Relaxed surfaces of IrBiTe (P213)

Miller indices refer to the conventional cell with roughly a = 6.5 Å. A slab's termination, or an adsorbate's site, needn't be the most stable one. Unless it was free, the lattice is the bulk crystal's, which may come from another functional.

A (210) slab (16 Bi, 16 Ir and 16 Te atoms), relaxed in r2SCAN+rVV10:
48
Lattice="6.54 0 0 0 14.6239 0 0 0 26.1191" pbc="T T F"
Te 6.04 11.15 8.172
Bi 3.831 3.842 8.281
Te 4.329 7.576 8.267
Bi 4.98 14.609 8.277
Te 1.851 13.757 8.475
Ir 0.068 8.701 8.762
Te 0.494 2.787 8.935
Bi 1.055 6.113 8.937
Bi 2.547 9.812 9.013
Ir 3.834 12.178 8.957
Ir 2.84 1.524 9.19
Ir 3.456 5.82 10.119
Ir 6.428 13.042 10.104
Te 5.829 5.442 11.192
Bi 5.696 9.064 11.225
Te 4.178 1.818 11.309
Ir 0.019 2.917 11.528
Bi 4.127 12.773 11.473
Ir 3.257 10.197 11.641
Bi 0.923 0.364 11.785
Te 2.529 7.634 11.91
Te 0.839 11.343 11.935
Bi 2.495 4.066 11.974
Ir 0.079 7.214 12.995
Ir 3.349 0.098 13.124
Bi 5.765 3.246 14.145
Te 4.109 10.593 14.184
Te 5.799 14.302 14.209
Bi 4.193 6.948 14.334
Ir 6.527 11.739 14.478
Ir 3.289 4.395 14.591
Bi 0.857 9.163 14.646
Te 0.908 5.494 14.81
Te 2.559 1.87 14.927
Bi 2.426 12.871 14.894
Ir 0.186 1.492 16.001
Ir 3.158 8.894 16.016
Ir 6.11 5.788 16.929
Bi 5.817 12.124 17.106
Bi 4.325 1.199 17.182
Te 3.764 4.525 17.185
Ir 0.564 9.758 17.162
Ir 3.338 13.235 17.357
Te 5.121 8.179 17.644
Bi 0.561 3.47 17.838
Bi 1.71 7.327 17.842
Te 2.77 10.786 17.947
Te 1.059 14.36 17.852

A (210) slab (16 Bi, 16 Ir and 16 Te atoms), relaxed in r2SCAN+rVV10:
48
Lattice="6.54 0 0 0 14.6239 0 0 0 26.927" pbc="T T F"
Bi 5.497 0.301 7.297
Bi 3.553 4.103 7.461
Te 0.74 2.699 7.92
Te 2.303 13.59 7.942
Ir 3.198 1.496 8.038
Ir 0.02 13.273 9.152
Ir 3.528 5.84 9.447
Te 5.982 5.503 9.996
Bi 5.507 9.003 10.112
Bi 4.097 12.766 10.161
Te 4.254 1.852 10.273
Ir 0.068 2.985 10.509
Bi 0.991 0.453 10.839
Ir 3.21 10.249 10.782
Te 0.781 11.309 10.764
Te 2.345 7.749 10.853
Bi 2.534 4.034 11.064
Ir 3.408 0.052 12.018
Ir 0.009 7.258 11.988
Bi 5.763 3.276 13.12
Bi 4.126 6.925 13.147
Te 4.175 10.582 13.094
Te 5.813 14.263 13.054
Ir 0.022 11.702 13.312
Ir 3.292 4.384 13.615
Te 0.905 5.504 13.833
Bi 0.856 9.162 13.78
Bi 2.492 12.811 13.807
Te 2.543 1.824 13.873
Ir 0.138 1.41 14.908
Ir 3.279 8.828 14.939
Bi 5.804 12.053 15.863
Bi 4.261 1.009 16.088
Ir 6.48 5.838 16.145
Te 5.615 8.337 16.074
Te 4.051 4.777 16.163
Ir 3.338 13.102 16.417
Te 0.984 14.234 16.654
Bi 0.827 3.32 16.766
Bi 2.237 7.084 16.815
Te 2.712 10.583 16.931
Ir 0.258 10.247 17.48
Ir 3.29 2.813 17.775
Ir 6.468 14.59 18.889
Te 5.573 2.497 18.985
Te 4.01 13.387 19.007
Bi 0.283 11.984 19.466
Bi 2.227 1.162 19.63

A (100) slab (8 Bi, 8 Ir and 8 Te atoms), relaxed in r2SCAN+rVV10:
24
Lattice="6.54 0 0 0 6.54 0 0 0 25.9869" pbc="T T F"
Bi 0.972 5.495 7.226
Te 2.418 2.3 7.289
Ir 3.256 0.018 8.224
Ir 0.155 3.19 8.362
Te 5.729 0.762 8.803
Bi 4.162 4.089 8.888
Bi 2.389 0.96 10.532
Te 0.844 4.198 10.561
Ir 6.495 0.015 11.298
Ir 3.24 3.391 11.392
Bi 5.696 2.487 12.198
Te 4.095 5.795 12.169
Te 2.445 2.525 13.818
Bi 0.844 5.757 13.789
Ir 3.3 0.121 14.595
Ir 0.045 3.285 14.689
Te 5.696 0.928 15.426
Bi 4.151 4.23 15.455
Bi 2.378 0.819 17.099
Te 0.811 4.032 17.184
Ir 6.385 6.46 17.625
Ir 3.284 3.288 17.763
Te 4.122 5.57 18.698
Bi 5.568 2.225 18.761

A (110) slab (12 Bi, 12 Ir and 12 Te atoms), relaxed in r2SCAN+rVV10:
36
Lattice="6.54 0 0 0 9.249 0 0 0 28.3231" pbc="T T F"
Te 6.244 6.948 7.281
Bi 2.541 5.913 8.24
Te 4.201 3.409 8.377
Ir 6.427 4.715 8.514
Ir 6.537 9.089 8.615
Bi 0.864 2.3 9.418
Bi 3.945 9.228 9.365
Ir 3.312 2.37 10.652
Ir 3.136 6.958 10.741
Bi 5.582 5.755 10.776
Te 0.767 8.094 10.777
Te 5.708 2.283 11.824
Te 2.399 4.623 11.805
Ir 6.465 0.003 12.975
Bi 2.382 1.234 12.968
Ir 0.016 4.541 13.011
Te 4.047 8.113 12.992
Bi 0.816 6.93 14.141
Bi 4.086 4.631 14.182
Ir 3.195 2.309 15.348
Te 0.777 3.449 15.331
Ir 3.286 7.021 15.312
Bi 5.652 1.078 15.355
Te 2.438 0.029 16.499
Te 5.669 6.938 16.518
Te 4.037 3.467 17.547
Bi 2.312 5.806 17.547
Ir 6.406 4.604 17.582
Ir 0.042 9.191 17.671
Bi 4.134 0.013 18.906
Bi 0.675 2.333 18.958
Ir 3.267 2.472 19.708
Ir 3.157 6.846 19.809
Te 0.931 8.152 19.947
Bi 5.811 5.649 20.083
Te 2.974 4.613 21.042

A (211) slab (32 Bi, 32 Ir and 32 Te atoms), relaxed in r2SCAN+rVV10 with the first 40 atoms held:
96
Lattice="11.3276 0 0 0 18.4979 0 0 0 25.1398" pbc="T T F"
Bi 1.392 5.723 10.607
Te 9.914 8.088 10.643
Bi 1.392 14.972 10.607
Te 9.914 17.337 10.643
Te 6.138 0 11.302
Te 0.466 2.312 11.308
Bi 3.375 2.312 11.308
Ir 7.474 2.312 11.308
Ir 7.578 7 11.344
Te 6.138 9.249 11.302
Te 0.466 11.561 11.308
Bi 3.375 11.561 11.308
Ir 7.474 11.561 11.308
Ir 7.578 16.249 11.344
Bi 8.944 4.624 11.375
Bi 8.944 13.873 11.375
Bi 5.168 5.839 11.942
Bi 5.168 15.088 11.942
Te 2.362 8.098 11.978
Te 2.362 17.347 11.978
Ir 0.026 0 12.57
Ir 0.026 9.249 12.57
Ir 0.026 4.561 12.679
Ir 0.026 13.81 12.679
Bi 8.944 1.098 13.277
Te 6.138 3.463 13.313
Bi 8.944 10.347 13.277
Te 6.138 12.712 13.313
Bi 5.168 0 14.045
Ir 3.802 2.375 14.014
Te 2.362 4.624 13.972
Ir 3.698 6.937 13.978
Te 8.017 6.937 13.978
Bi 10.927 6.937 13.978
Bi 5.168 9.249 14.045
Ir 3.802 11.624 14.014
Te 2.362 13.873 13.972
Ir 3.698 16.186 13.978
Te 8.017 16.186 13.978
Bi 10.927 16.186 13.978
Te 10.546 4.806 7.46
Te 10.581 14.118 7.547
Ir 7.525 18.334 7.468
Bi 5.139 0.901 7.813
Bi 4.504 10.445 7.789
Te 2.351 3.433 7.943
Te 2.446 12.678 7.905
Bi 1.376 0.189 8.514
Bi 1.27 9.302 8.501
Te 4.198 16.147 8.544
Te 4.316 6.895 8.56
Bi 7.43 6.627 8.654
Bi 7.265 16.007 8.663
Ir 11.22 2.701 8.845
Ir 11.189 6.958 8.829
Ir 11.28 11.935 8.843
Ir 11.267 16.304 8.821
Ir 8.553 3.996 8.854
Ir 8.606 13.207 8.865
Bi 8.908 10.505 9.039
Bi 8.903 1.239 9.173
Te 6.025 3.37 9.29
Te 6.043 12.596 9.282
Ir 3.778 4.639 9.881
Ir 3.797 13.906 9.894
Ir 3.758 9.166 9.992
Ir 3.799 18.41 9.982
Te 9.919 3.462 14.489
Bi 1.397 10.412 14.604
Te 9.901 12.749 14.565
Bi 1.398 1.141 14.691
Ir 7.691 4.557 15.158
Ir 7.616 13.843 15.182
Ir 7.607 18.458 15.341
Ir 7.56 9.155 15.387
Bi 5.35 5.7 15.855
Te 2.36 7.995 16.025
Bi 5.241 14.973 15.951
Te 2.298 17.218 16.085
Ir 11.03 11.465 16.37
Ir 10.978 2.415 16.474
Te 4.283 2.86 16.575
Ir 0.026 6.953 16.588
Te 4.263 11.684 16.637
Ir 11.204 16.222 16.56
Te 9.94 0.023 16.741
Bi 7.249 2.31 16.735
Bi 7.32 11.589 16.714
Bi 1.289 4.532 16.817
Te 9.909 9.138 16.822
Bi 1.048 13.767 16.769
Bi 9.499 5.058 17.237
Te 6.183 8.201 17.411
Bi 8.906 14.954 17.386
Te 6.694 17.1 17.413
Ir 3.964 9.324 17.459
